Relaxed point defects in SiHg2Se4 (I-4)

Each is one defect in a periodic cell, named by the atoms that it adds and removes. Nearby atoms may have rearranged, and its site needn't be the most stable one. Unless it was free, the lattice is the bulk crystal's, which may come from another functional.

One Se vacancy (Hg16Se31Si8, charge +2), relaxed in r2SCAN:
55
Lattice="-11.4356 0 0 0 -11.4356 0 -5.7178 -5.7178 11.3817" pbc="T T T"
Si -11.413 -5.748 0.043
Si -5.727 -11.456 0.066
Si -5.649 -5.68 0.075
Hg -8.478 -2.997 0.1
Se -1.491 -6.839 1.363
Se -1.383 -1.081 1.439
Se -4.27 -10.418 1.501
Se -7.088 -6.752 1.503
Se -9.97 -4.732 1.508
Se -4.263 -4.603 1.548
Se -7.242 -1.025 1.459
Hg -5.688 -8.602 2.857
Hg -11.389 -2.932 2.859
Hg -5.745 -2.764 2.852
Hg -11.694 -8.145 3.269
Se -9.652 -12.868 4.243
Se -3.91 -12.832 4.273
Se -13.232 -9.994 4.285
Se -7.531 -9.991 4.256
Se -3.922 -7.161 4.301
Se -9.571 -7.1 4.298
Se -13.26 -4.263 4.268
Se -7.51 -4.245 4.274
Hg -5.748 -11.431 5.636
Hg -5.739 -5.713 5.634
Si -14.298 -14.262 5.725
Si -8.573 -14.265 5.716
Hg -11.414 -11.452 5.665
Si -8.562 -8.6 5.746
Hg -11.458 -5.658 5.674
Si -14.32 -8.589 5.763
Se -10.034 -9.639 7.148
Se -10.061 -3.854 7.146
Se -4.348 -3.875 7.132
Se -12.829 -13.236 7.161
Se -7.12 -13.235 7.158
Se -4.333 -9.648 7.168
Se -12.81 -7.553 7.165
Se -7.108 -7.533 7.171
Hg -8.709 -5.768 8.308
Hg -14.26 -5.655 8.26
Hg -14.277 -11.411 8.46
Hg -8.563 -11.428 8.473
Se -12.493 -15.817 9.916
Se -6.801 -15.814 9.883
Se -15.907 -7.184 9.946
Se -16.068 -12.891 9.964
Se -10.337 -12.818 9.988
Se -12.469 -10.038 9.964
Se -6.753 -10.045 9.958
Se -10.362 -7.128 9.982
Hg -13.919 -13.951 11.014
Si -6.054 -6.126 11.009
Hg -8.655 -14.415 11.314
Hg -8.647 -8.712 11.278

One Se vacancy (Hg16Se31Si8, charge -2), loosely relaxed in r2SCAN:
55
Lattice="-11.4356 0 0 0 -11.4356 0 -5.7178 -5.7178 11.3817" pbc="T T T"
Hg -2.718 -8.567 0.005
Si -0.034 -5.747 0.002
Si -5.841 -11.36 0.092
Si -5.706 -5.703 0.052
Hg -9.478 -10.07 0.647
Se -7.2 -6.761 1.322
Se -1.3 -0.993 1.318
Se -9.984 -4.64 1.407
Se -4.244 -4.574 1.434
Se -4.311 -10.36 1.473
Se -1.363 -6.812 1.498
Se -7.253 -1.111 1.464
Hg -10.636 -8.571 2.497
Hg -5.745 -8.424 2.684
Hg -11.383 -2.811 2.715
Hg -5.721 -2.84 2.843
Se -13.038 -9.727 4.148
Se -3.889 -12.829 4.218
Se -13.203 -4.198 4.221
Se -9.66 -12.828 4.274
Se -7.484 -9.881 4.271
Se -3.937 -7.135 4.286
Se -7.494 -4.224 4.307
Se -9.529 -6.976 4.447
Hg -5.721 -11.384 5.586
Hg -11.523 -11.33 5.561
Hg -11.518 -5.709 5.621
Si -14.264 -14.24 5.695
Si -8.589 -14.233 5.732
Si -14.243 -8.576 5.678
Hg -5.72 -5.723 5.703
Si -8.537 -8.517 5.783
Se -12.834 -13.152 7.107
Se -7.101 -13.196 7.127
Se -4.2 -9.726 7.08
Se -9.986 -9.641 7.146
Se -4.245 -3.896 7.117
Se -10.073 -3.847 7.125
Se -12.828 -7.495 7.156
Se -7.097 -7.502 7.252
Hg -8.673 -5.673 8.448
Hg -8.576 -11.453 8.535
Hg -14.213 -5.687 8.549
Hg -14.373 -11.562 8.688
Se -16.095 -7.353 9.647
Se -6.811 -15.817 9.842
Se -12.453 -10.048 9.894
Se -10.316 -12.867 10.015
Se -6.83 -10 9.961
Se -10.494 -7.012 9.987
Se -16.093 -12.927 10.078
Se -12.941 -15.609 10.375
Si -16.985 -5.845 11.132
Hg -14.309 -8.612 11.205
Hg -8.596 -8.481 11.335

One Se vacancy (Hg16Se31Si8, charge -1, atomic moments summing to 0.6 μB), relaxed in r2SCAN:
55
Lattice="-11.4356 0 0 0 -11.4356 0 -5.7178 -5.7178 11.3817" pbc="T T T"
Si -5.835 -11.367 0.11
Si -5.714 -5.711 0.056
Hg -9.487 -9.867 0.614
Se -7.201 -6.771 1.344
Se -1.4 -6.817 1.442
Se -9.985 -4.649 1.413
Se -4.244 -4.592 1.443
Se -1.295 -0.959 1.379
Se -4.296 -10.364 1.484
Se -7.23 -1.108 1.506
Hg -10.991 -8.565 2.543
Hg -5.728 -8.431 2.693
Hg -11.365 -2.822 2.74
Hg -5.712 -2.862 2.863
Se -3.891 -12.84 4.235
Se -13.075 -9.818 4.167
Se -13.195 -4.201 4.218
Se -9.64 -12.843 4.278
Se -7.456 -9.922 4.256
Se -9.535 -7.082 4.316
Se -3.903 -7.138 4.273
Se -7.502 -4.255 4.309
Hg -11.49 -11.378 5.592
Hg -5.693 -11.389 5.627
Hg -11.45 -5.713 5.55
Si -14.259 -14.25 5.702
Si -8.572 -14.251 5.736
Si -14.218 -8.556 5.688
Si -8.535 -8.562 5.742
Hg -5.698 -5.735 5.671
Se -12.828 -13.177 7.127
Se -7.099 -13.203 7.142
Se -4.188 -9.68 7.103
Se -9.993 -9.641 7.129
Se -12.781 -7.475 7.139
Se -10.066 -3.883 7.115
Se -4.252 -3.906 7.117
Se -7.1 -7.518 7.202
Hg -8.679 -5.729 8.414
Hg -8.561 -11.43 8.528
Hg -14.165 -5.645 8.487
Hg -14.347 -11.543 8.669
Se -6.834 -15.797 9.832
Se -16.045 -7.238 9.759
Se -12.462 -10.036 9.917
Se -10.338 -12.845 9.978
Se -6.818 -9.968 9.964
Se -10.474 -7.018 10.006
Se -16.081 -12.914 10.059
Se -12.916 -15.606 10.372
Si -5.63 -5.773 11.178
Hg -8.534 -14.314 11.334
Hg -14.274 -8.604 11.269
Si -5.733 -11.447 11.361
Hg -8.596 -8.483 11.355

One Hg vacancy (Hg15Se32Si8, charge -2), relaxed in r2SCAN:
55
Lattice="-11.4356 0 0 0 -11.4356 0 -5.7178 -5.7178 11.3817" pbc="T T T"
Si -5.719 -11.435 0.038
Si -11.438 -5.715 0.04
Si -5.719 -5.714 0.011
Si -11.435 -11.433 0.052
Se -7.151 -6.807 1.42
Se -4.284 -4.644 1.445
Se -7.176 -1.072 1.44
Se -1.422 -1.111 1.446
Se -4.253 -10.382 1.457
Se -10.015 -10.337 1.471
Se -1.412 -6.822 1.462
Se -10.031 -4.634 1.491
Hg -5.678 -8.56 2.821
Hg -5.738 -2.851 2.834
Hg -11.552 -8.677 3.001
Hg -11.32 -2.727 2.997
Se -9.632 -7.17 4.235
Se -3.945 -12.911 4.283
Se -7.478 -9.941 4.274
Se -3.921 -7.138 4.262
Se -7.514 -4.284 4.264
Se -13.238 -4.247 4.25
Se -9.68 -12.763 4.435
Se -13.183 -10.102 4.437
Hg -5.732 -11.444 5.647
Hg -11.444 -5.725 5.585
Hg -5.731 -5.727 5.642
Si -8.584 -14.257 5.672
Si -14.28 -8.611 5.668
Si -14.273 -14.3 5.766
Si -8.599 -8.568 5.752
Se -10.096 -9.645 7
Se -12.778 -13.257 7.056
Se -4.311 -9.625 7.131
Se -12.857 -7.501 7.123
Se -10.01 -3.947 7.101
Se -4.335 -3.948 7.132
Se -7.124 -13.255 7.16
Se -7.105 -7.506 7.151
Hg -14.204 -11.481 8.277
Hg -8.648 -11.354 8.289
Hg -14.27 -5.702 8.452
Hg -8.589 -5.716 8.458
Se -16.062 -12.782 9.938
Se -10.34 -12.807 9.937
Se -6.808 -10.065 9.938
Se -12.537 -10.042 9.941
Se -6.803 -15.755 9.968
Se -12.507 -15.734 9.966
Se -16.068 -7.1 9.971
Se -10.374 -7.128 9.963
Hg -14.349 -14.294 11.302
Hg -8.582 -14.264 11.328
Hg -14.326 -8.622 11.338
Hg -8.559 -8.591 11.304

One Hg vacancy (Hg15Se32Si8, charge -1, atomic moments summing to 0.7 μB), relaxed in r2SCAN:
55
Lattice="-11.4356 0 0 0 -11.4356 0 -5.7178 -5.7178 11.3817" pbc="T T T"
Si -5.729 -11.446 0.033
Si -11.445 -5.72 0.039
Si -5.72 -5.706 0.008
Si -11.438 -11.433 0.055
Se -4.247 -10.391 1.436
Se -7.158 -6.796 1.417
Se -7.19 -1.079 1.434
Se -10.017 -10.34 1.479
Se -1.441 -6.817 1.455
Se -4.278 -4.653 1.455
Se -10.036 -4.631 1.486
Se -1.418 -1.101 1.465
Hg -5.677 -8.563 2.759
Hg -5.714 -2.835 2.804
Hg -11.565 -8.647 2.943
Hg -11.31 -2.738 2.99
Se -7.472 -9.956 4.244
Se -9.635 -7.146 4.211
Se -13.247 -4.253 4.237
Se -3.936 -12.883 4.283
Se -3.9 -7.185 4.262
Se -7.511 -4.261 4.266
Se -9.701 -12.761 4.469
Se -13.018 -10.096 4.584
Hg -11.455 -5.722 5.585
Hg -5.733 -5.742 5.633
Si -8.586 -14.267 5.707
Hg -5.743 -11.452 5.657
Si -14.275 -8.604 5.721
Si -8.596 -8.571 5.695
Si -14.269 -14.294 5.753
Se -10.11 -9.713 6.913
Se -12.772 -13.244 7.039
Se -4.318 -9.634 7.147
Se -7.145 -7.53 7.138
Se -10.017 -3.955 7.117
Se -4.333 -3.954 7.108
Se -7.128 -13.252 7.18
Se -12.858 -7.481 7.157
Hg -14.204 -11.491 8.294
Hg -8.636 -11.331 8.332
Hg -14.286 -5.676 8.5
Hg -8.592 -5.716 8.486
Se -16.065 -12.785 9.943
Se -10.351 -12.799 9.924
Se -12.534 -10.038 9.933
Se -6.815 -10.047 9.946
Se -6.797 -15.756 9.962
Se -12.499 -15.722 9.969
Se -16.085 -7.106 9.964
Se -10.374 -7.144 9.96
Hg -14.357 -14.298 11.309
Hg -8.587 -14.262 11.285
Hg -14.333 -8.629 11.314
Hg -8.559 -8.575 11.338

One Si vacancy (Hg16Se32Si7, charge -4), loosely relaxed in r2SCAN:
55
Lattice="-11.4356 0 0 0 -11.4356 0 -5.7178 -5.7178 11.3817" pbc="T T T"
Si -5.719 -11.433 0.004
Si -11.428 -5.713 0.049
Hg -8.64 -8.838 0.095
Si -5.722 -5.723 0.067
Hg -2.869 -2.643 0.142
Se -4.238 -10.372 1.387
Se -7.179 -6.811 1.424
Se -1.481 -6.734 1.441
Se -9.924 -4.701 1.443
Se -7.205 -1.078 1.357
Se -4.275 -4.663 1.469
Se -9.928 -10.386 1.624
Se -1.497 -1.065 1.55
Hg -11.333 -8.535 2.526
Hg -11.5 -2.861 2.512
Hg -5.707 -8.641 2.7
Hg -5.722 -2.768 2.707
Se -9.654 -12.947 4.248
Se -13.219 -9.909 4.233
Se -3.934 -12.888 4.282
Se -7.502 -9.968 4.289
Se -3.989 -7.206 4.299
Se -9.625 -7.126 4.314
Se -13.24 -4.284 4.3
Se -7.448 -4.216 4.3
Hg -11.457 -11.442 5.49
Hg -5.735 -11.445 5.633
Hg -11.459 -5.724 5.634
Si -8.578 -14.28 5.743
Si -14.292 -8.595 5.736
Si -8.556 -8.539 5.741
Hg -5.734 -5.728 5.737
Si -2.879 -2.892 5.733
Se -12.852 -13.215 7.116
Se -10.015 -9.676 7.098
Se -12.837 -7.529 7.138
Se -10.012 -3.952 7.128
Se -7.135 -13.236 7.195
Se -4.288 -9.666 7.165
Se -7.142 -7.518 7.207
Se -4.286 -3.935 7.179
Hg -14.344 -11.509 8.547
Hg -8.502 -11.341 8.532
Hg -14.393 -5.886 8.636
Hg -8.419 -5.503 8.656
Se -12.491 -15.735 9.915
Se -10.375 -7.107 9.918
Se -16.089 -12.891 10.016
Se -10.356 -12.785 9.957
Se -12.502 -10.069 9.955
Se -6.785 -9.974 10.025
Se -16.178 -6.909 10.1
Se -6.67 -15.971 10.201
Hg -14.492 -8.586 10.945
Hg -8.398 -14.288 10.95

One Si vacancy (Hg16Se32Si7, charge -3, atomic moments summing to 0.6 μB), relaxed in r2SCAN:
55
Lattice="-11.4356 0 0 0 -11.4356 0 -5.7178 -5.7178 11.3817" pbc="T T T"
Si -5.702 -5.74 0.046
Si -5.763 -0.012 0.017
Hg -8.661 -8.844 0.121
Si -11.44 -5.715 0.058
Hg -2.909 -2.758 0.066
Se -7.183 -6.796 1.405
Se -9.936 -4.652 1.431
Se -7.247 -1.113 1.363
Se -4.34 -10.387 1.451
Se -1.473 -6.748 1.452
Se -4.277 -4.666 1.481
Se -1.627 -0.963 1.464
Se -9.959 -10.423 1.622
Hg -11.449 -2.716 2.389
Hg -11.329 -8.543 2.565
Hg -5.745 -2.787 2.731
Hg -5.743 -8.58 2.762
Se -3.931 -12.877 4.248
Se -13.209 -9.91 4.238
Se -13.168 -4.19 4.225
Se -9.66 -12.92 4.255
Se -7.51 -9.96 4.304
Se -3.961 -7.18 4.288
Se -9.622 -7.122 4.302
Se -7.468 -4.225 4.286
Hg -11.438 -11.405 5.535
Hg -5.694 -11.392 5.625
Hg -11.454 -5.684 5.589
Si -8.566 -14.271 5.736
Si -14.277 -8.578 5.732
Hg -5.74 -5.733 5.703
Si -14.282 -2.865 5.696
Si -8.558 -8.519 5.752
Se -12.837 -13.209 7.109
Se -10.011 -9.648 7.127
Se -12.825 -7.485 7.112
Se -9.979 -3.952 7.142
Se -4.262 -3.933 7.123
Se -7.105 -13.219 7.168
Se -4.273 -9.658 7.166
Se -7.141 -7.49 7.212
Hg -14.348 -11.525 8.545
Hg -8.517 -11.373 8.505
Hg -14.364 -5.812 8.623
Hg -8.419 -5.484 8.698
Se -12.505 -15.721 9.934
Se -12.471 -10.097 9.92
Se -16.134 -7.067 9.933
Se -10.399 -7.104 9.93
Se -16.113 -12.906 10.026
Se -10.305 -12.83 9.98
Se -6.797 -9.984 10.017
Se -6.717 -16.266 10.537
Hg -14.395 -8.568 10.984
Hg -8.422 -14.395 11.059

One interstitial Se atom (Hg16Se33Si8, charge -2), loosely relaxed in r2SCAN:
57
Lattice="-11.4356 0 0 0 -11.4356 0 -5.7178 -5.7178 11.3817" pbc="T T T"
Si -0.066 -11.446 0.041
Hg -2.999 -8.596 0.063
Hg -8.347 -8.542 0.235
Se -7.138 -1.112 1.241
Se -7.326 -5.906 1.294
Se -4.092 -4.387 1.345
Se -4.304 -10.504 1.398
Se -1.455 -6.787 1.43
Se -10.152 -4.497 1.394
Se -1.543 -1.087 1.381
Se -10.096 -10.507 1.499
Hg -6.694 -9.263 2.201
Hg -11.436 -8.612 2.757
Se -5.749 -6.862 2.775
Hg -5.73 -2.797 2.771
Hg -11.541 -2.726 2.893
Se -9.625 -12.876 4.245
Se -3.918 -12.86 4.316
Se -9.609 -7.229 4.265
Se -13.207 -4.25 4.302
Se -13.134 -10.051 4.352
Se -7.428 -4.196 4.36
Se -3.526 -7.147 4.466
Se -7.563 -10.24 4.574
Hg -5.646 -5.924 5.566
Si -8.55 -14.258 5.743
Hg -11.369 -11.485 5.692
Hg -11.418 -5.772 5.656
Si -14.295 -14.293 5.761
Si -8.583 -8.636 5.775
Hg -5.568 -11.445 5.865
Si -14.096 -8.621 5.859
Se -10.02 -3.906 7.111
Se -4.326 -3.935 7.114
Se -12.822 -13.259 7.184
Se -7.128 -13.262 7.243
Se -10.065 -9.633 7.217
Se -7.112 -7.543 7.157
Se -4.169 -9.633 7.265
Se -12.69 -7.504 7.288
Hg -8.462 -5.606 8.435
Hg -8.642 -11.488 8.491
Hg -14.272 -5.659 8.486
Hg -14.248 -11.51 8.639
Se -12.431 -9.825 9.738
Se -12.366 -15.786 9.762
Se -6.731 -10.11 9.816
Se -10.256 -7.138 9.751
Se -16.155 -7.064 9.891
Se -6.815 -15.667 10.01
Se -15.974 -12.925 10.08
Se -10.444 -12.752 10.056
Hg -8.455 -8.518 11.122
Hg -14.35 -8.589 11.172
Si -11.344 -5.777 11.213
Si -11.35 -11.07 11.329
Si -5.726 -11.455 11.366

One interstitial Se atom (Hg16Se33Si8, charge -1, atomic moments summing to 0.6 μB), relaxed in r2SCAN:
57
Lattice="-11.4356 0 0 0 -11.4356 0 -5.7178 -5.7178 11.3817" pbc="T T T"
Si -0.016 -11.395 0.016
Hg -2.986 -8.546 0.038
Hg -8.331 -8.681 0.217
Se -7.373 -6.207 1.176
Se -4.188 -4.442 1.327
Se -7.146 -1.119 1.271
Se -4.256 -10.52 1.382
Se -1.463 -6.756 1.432
Se -10.105 -4.524 1.425
Se -1.474 -1.033 1.39
Se -10.05 -10.418 1.512
Hg -6.499 -9.383 2.414
Hg -11.468 -8.548 2.806
Se -5.714 -6.942 2.756
Hg -5.731 -2.804 2.8
Hg -11.534 -2.77 2.858
Se -9.65 -12.911 4.244
Se -3.909 -12.854 4.283
Se -13.151 -10.02 4.34
Se -9.601 -7.191 4.26
Se -13.22 -4.242 4.284
Se -7.439 -4.235 4.328
Se -3.569 -7.065 4.487
Se -7.674 -10.289 4.589
Hg -5.662 -5.848 5.636
Hg -11.415 -5.728 5.642
Si -14.285 -14.273 5.748
Si -8.548 -14.275 5.73
Hg -11.37 -11.47 5.69
Hg -5.581 -11.456 5.819
Si -14.13 -8.594 5.84
Si -8.609 -8.602 5.778
Se -10.004 -3.917 7.12
Se -4.311 -3.887 7.139
Se -7.117 -13.258 7.213
Se -12.821 -13.234 7.173
Se -10.071 -9.624 7.218
Se -4.209 -9.622 7.223
Se -7.108 -7.548 7.157
Se -12.683 -7.5 7.261
Hg -14.239 -5.656 8.416
Hg -8.579 -11.442 8.485
Hg -8.451 -5.62 8.455
Hg -14.289 -11.495 8.601
Se -12.474 -9.834 9.744
Se -10.278 -7.131 9.769
Se -12.407 -15.755 9.854
Se -6.731 -10.055 9.863
Se -16.11 -7.028 9.891
Se -6.804 -15.639 9.998
Se -10.414 -12.757 9.977
Se -15.983 -12.91 10.082
Hg -14.371 -8.599 11.199
Hg -8.484 -8.498 11.204
Si -11.399 -11.146 11.268
Si -11.355 -5.797 11.252
Si -5.714 -11.439 11.375

One interstitial Hg atom (Hg17Se32Si8, charge +2), relaxed in r2SCAN:
57
Lattice="-11.4356 0 0 0 -11.4356 0 -5.7178 -5.7178 11.3817" pbc="T T T"
Si -11.415 -11.401 0.012
Si -11.396 -5.706 0.01
Si -5.764 -5.732 0
Si -5.736 -0.025 0.007
Se -1.288 -7.098 1.292
Se -4.449 -4.329 1.277
Se -9.926 -10.392 1.432
Se -7.227 -1.057 1.394
Se -1.447 -1.009 1.438
Se -4.266 -10.441 1.461
Se -7.19 -6.764 1.454
Se -9.958 -4.686 1.47
Hg -5.899 -8.733 2.605
Hg -11.233 -2.686 2.597
Hg -2.898 -5.723 2.862
Hg -11.279 -8.728 2.992
Hg -5.88 -2.671 3
Se -3.901 -12.874 4.265
Se -9.628 -12.823 4.296
Se -13.246 -9.991 4.269
Se -7.521 -10.037 4.303
Se -9.582 -7.161 4.281
Se -7.571 -4.264 4.274
Se -4.233 -7.34 4.434
Se -12.931 -4.104 4.406
Si -8.597 -14.267 5.747
Hg -11.472 -11.464 5.685
Hg -5.703 -11.433 5.686
Si -14.315 -14.278 5.759
Si -14.258 -8.606 5.771
Si -8.558 -8.607 5.753
Hg -11.304 -5.821 5.789
Hg -5.897 -5.629 5.808
Se -10.048 -9.647 7.145
Se -4.309 -3.941 7.15
Se -12.853 -13.249 7.188
Se -7.104 -13.248 7.165
Se -4.292 -9.645 7.169
Se -7.127 -7.566 7.218
Se -12.833 -7.518 7.182
Se -10.028 -3.892 7.182
Hg -8.572 -11.433 8.436
Hg -14.288 -11.436 8.494
Hg -14.288 -5.711 8.536
Hg -8.564 -5.698 8.469
Se -12.49 -15.727 9.941
Se -6.757 -15.726 9.907
Se -16.082 -12.835 9.93
Se -10.378 -12.819 9.941
Se -12.515 -10.028 9.922
Se -6.775 -10.047 9.938
Se -16.108 -7.124 9.939
Se -10.391 -7.111 9.897
Hg -8.732 -14.477 11.149
Hg -8.434 -8.392 11.122
Hg -14.312 -14.297 11.279
Hg -14.311 -8.59 11.262

One interstitial Si atom (Hg16Se32Si9, charge +4), loosely relaxed in r2SCAN:
57
Lattice="-11.4356 0 0 0 -11.4356 0 -5.7178 -5.7178 11.3817" pbc="T T T"
Si -5.864 -11.417 0.024
Hg -2.877 -2.033 0.039
Si -11.274 -0.005 0.012
Hg -2.831 -9.488 0.086
Si -11.273 -5.666 0.068
Si -5.836 -5.741 0.05
Si -2.84 -5.728 0.138
Se -9.843 -10.319 1.407
Se -7.262 -6.785 1.436
Se -1.329 -6.846 1.408
Se -4.335 -4.58 1.408
Se -7.298 -1.121 1.38
Se -9.866 -4.61 1.47
Se -4.531 -10.456 1.637
Se -1.199 -0.977 1.59
Hg -5.813 -8.391 2.955
Hg -11.33 -2.964 2.953
Hg -11.179 -8.937 3.196
Hg -5.978 -2.471 3.21
Se -3.846 -12.848 4.237
Se -3.877 -7.115 4.225
Se -13.254 -4.28 4.221
Se -9.599 -12.86 4.3
Se -13.299 -10.002 4.251
Se -7.539 -9.96 4.295
Se -9.648 -7.092 4.255
Se -7.507 -4.323 4.257
Hg -11.537 -11.524 5.603
Hg -5.622 -11.335 5.571
Hg -11.485 -5.676 5.646
Hg -5.674 -5.743 5.647
Si -14.297 -8.533 5.724
Si -8.58 -8.5 5.728
Si -14.28 -2.879 5.721
Si -8.564 -2.906 5.721
Se -7.009 -13.328 7.132
Se -4.32 -9.594 7.14
Se -10.121 -9.538 7.13
Se -12.813 -7.511 7.139
Se -4.317 -3.92 7.123
Se -12.827 -13.276 7.166
Se -7.091 -7.529 7.173
Se -10.052 -3.883 7.15
Hg -8.561 -11.429 7.622
Hg -8.555 -5.682 8.317
Hg -14.273 -11.405 8.376
Hg -14.27 -5.696 8.446
Se -6.663 -15.754 9.908
Se -12.51 -15.665 9.92
Se -16.101 -12.739 9.878
Se -12.449 -10.085 9.867
Se -16.068 -7.172 9.903
Se -10.472 -7.049 9.893
Se -9.967 -12.764 10.276
Se -7.163 -10.119 10.259
Hg -14.338 -14.224 11.197
Hg -14.261 -8.648 11.179

One interstitial Si atom (Hg16Se32Si9, charge +3, atomic moments summing to 0.6 μB), relaxed in r2SCAN:
57
Lattice="-11.4356 0 0 0 -11.4356 0 -5.7178 -5.7178 11.3817" pbc="T T T"
Si -5.833 -11.405 0.027
Si -5.845 -5.716 0.035
Si -11.268 -5.656 0.085
Si -2.842 -5.721 0.112
Hg -2.899 -2.145 0.05
Hg -2.723 -9.22 0.236
Se -9.851 -10.342 1.376
Se -1.333 -6.863 1.426
Se -7.241 -6.784 1.442
Se -4.341 -4.543 1.393
Se -7.268 -1.121 1.376
Se -9.861 -4.594 1.48
Se -4.48 -10.511 1.638
Se -1.228 -0.967 1.566
Hg -5.78 -8.476 2.88
Hg -11.345 -2.921 2.926
Hg -11.18 -8.944 3.16
Hg -5.957 -2.514 3.19
Se -3.848 -12.853 4.239
Se -9.645 -7.106 4.243
Se -3.908 -7.125 4.214
Se -13.243 -4.282 4.207
Se -9.601 -12.856 4.298
Se -13.294 -10.008 4.251
Se -7.545 -9.965 4.289
Se -7.521 -4.327 4.258
Hg -11.505 -11.502 5.639
Hg -5.662 -11.367 5.577
Hg -11.474 -5.683 5.631
Si -8.579 -8.511 5.725
Si -2.871 -8.532 5.705
Hg -5.691 -5.76 5.655
Si -14.271 -2.886 5.712
Si -8.569 -2.902 5.718
Se -7.02 -13.324 7.123
Se -4.331 -9.601 7.118
Se -10.124 -9.533 7.118
Se -12.836 -7.501 7.125
Se -10.045 -3.9 7.14
Se -4.311 -3.927 7.109
Se -12.828 -13.276 7.163
Se -7.116 -7.521 7.173
Hg -8.583 -11.435 7.797
Hg -14.299 -11.415 8.365
Hg -8.544 -5.66 8.412
Hg -14.288 -5.699 8.473
Se -6.663 -15.777 9.897
Se -12.507 -15.662 9.923
Se -16.105 -12.744 9.895
Se -12.475 -10.075 9.851
Se -16.079 -7.204 9.892
Se -10.47 -7.037 9.885
Se -10.011 -12.757 10.236
Se -7.122 -10.106 10.225
Hg -14.329 -14.219 11.206
Hg -14.252 -8.621 11.196
Si -17.013 -5.737 11.364

Se in place of one Si atom (Hg16Se33Si7, charge +2), loosely relaxed in r2SCAN:
56
Lattice="-11.4356 0 0 0 -11.4356 0 -5.7178 -5.7178 11.3817" pbc="T T T"
Se -11.445 -11.391 0.041
Si -5.713 -11.43 0.009
Si -11.437 -5.718 0.046
Si -5.72 -5.714 0.04
Se -4.262 -10.355 1.433
Se -1.457 -6.818 1.431
Se -7.165 -1.08 1.415
Se -7.164 -6.768 1.471
Se -4.267 -4.683 1.491
Se -9.987 -4.643 1.469
Se -9.88 -10.376 1.626
Se -1.535 -1.076 1.582
Hg -5.699 -8.55 2.818
Hg -5.743 -2.873 2.795
Hg -11.457 -8.5 2.901
Hg -11.42 -2.904 2.889
Se -3.899 -12.901 4.219
Se -7.534 -9.987 4.243
Se -9.636 -12.875 4.276
Se -13.236 -9.987 4.279
Se -3.916 -7.16 4.276
Se -9.621 -7.134 4.273
Se -13.238 -4.305 4.269
Se -7.523 -4.27 4.269
Hg -5.697 -11.461 5.611
Hg -11.443 -11.439 5.638
Hg -5.734 -5.73 5.614
Si -14.273 -14.302 5.716
Si -8.585 -14.311 5.731
Si -14.298 -8.579 5.735
Si -8.587 -8.576 5.728
Hg -11.452 -5.745 5.651
Se -12.831 -13.245 7.149
Se -10.036 -9.641 7.138
Se -7.112 -7.531 7.15
Se -10.067 -3.91 7.139
Se -4.313 -3.921 7.117
Se -7.129 -13.253 7.184
Se -4.328 -9.643 7.152
Se -12.82 -7.559 7.177
Hg -14.229 -5.678 8.387
Hg -8.613 -5.724 8.396
Hg -14.284 -11.44 8.469
Hg -8.575 -11.407 8.492
Se -6.804 -15.593 9.782
Se -10.396 -12.823 9.932
Se -12.493 -10.025 9.942
Se -16.08 -7.165 9.884
Se -12.531 -15.735 9.956
Se -16.07 -12.841 9.981
Se -6.789 -10.012 9.976
Se -10.335 -7.111 9.951
Hg -14.264 -14.25 11.348
Hg -8.638 -14.277 11.302
Hg -14.269 -8.622 11.337
Hg -8.636 -8.641 11.335

Hg in place of one Se atom (Hg17Se31Si8, charge -2), loosely relaxed in r2SCAN:
56
Lattice="-11.4356 0 0 0 -11.4356 0 -5.7178 -5.7178 11.3817" pbc="T T T"
Si -5.809 -11.378 0.031
Si -11.187 -0.196 0.007
Si -5.679 -5.73 0.072
Hg -9.154 -8.744 0.195
Se -1.465 -1.111 1.316
Se -1.387 -6.791 1.409
Se -7.181 -6.723 1.412
Se -10.038 -4.643 1.388
Se -7.234 -1.101 1.439
Se -4.322 -10.381 1.467
Se -4.233 -4.625 1.473
Hg -9.844 -11.012 2.153
Hg -10.806 -8.426 2.443
Hg -5.762 -8.496 2.731
Hg -11.526 -2.86 2.755
Hg -5.697 -2.849 2.866
Se -13.11 -9.754 4.112
Se -3.959 -7.116 4.239
Se -9.736 -12.95 4.348
Se -3.872 -12.853 4.259
Se -7.482 -9.959 4.293
Se -13.21 -4.294 4.296
Se -7.493 -4.236 4.314
Se -9.54 -7.02 4.428
Hg -11.573 -11.352 5.509
Si -2.833 -8.551 5.633
Si -14.273 -14.294 5.718
Hg -5.705 -11.434 5.67
Hg -5.764 -5.766 5.705
Si -8.592 -14.321 5.808
Si -8.551 -8.554 5.77
Hg -11.444 -5.71 5.765
Se -12.811 -13.21 7.114
Se -10.041 -9.655 7.113
Se -4.218 -9.671 7.061
Se -12.878 -7.506 7.146
Se -4.283 -3.924 7.128
Se -7.118 -13.229 7.185
Se -7.107 -7.549 7.229
Se -10.017 -3.946 7.224
Hg -8.653 -11.472 8.482
Hg -14.232 -11.426 8.54
Hg -14.292 -5.714 8.586
Hg -8.507 -5.653 8.639
Se -16.208 -12.688 9.768
Se -16.087 -7.344 9.75
Se -12.405 -10.033 9.945
Se -6.936 -9.947 9.912
Se -10.501 -7.06 9.941
Se -6.639 -15.839 10.047
Se -10.34 -12.895 10.022
Se -12.691 -15.643 10.102
Hg -14.298 -8.649 11.232
Hg -8.467 -14.365 11.35
Si -5.803 -11.366 11.303
Hg -8.724 -8.516 11.303
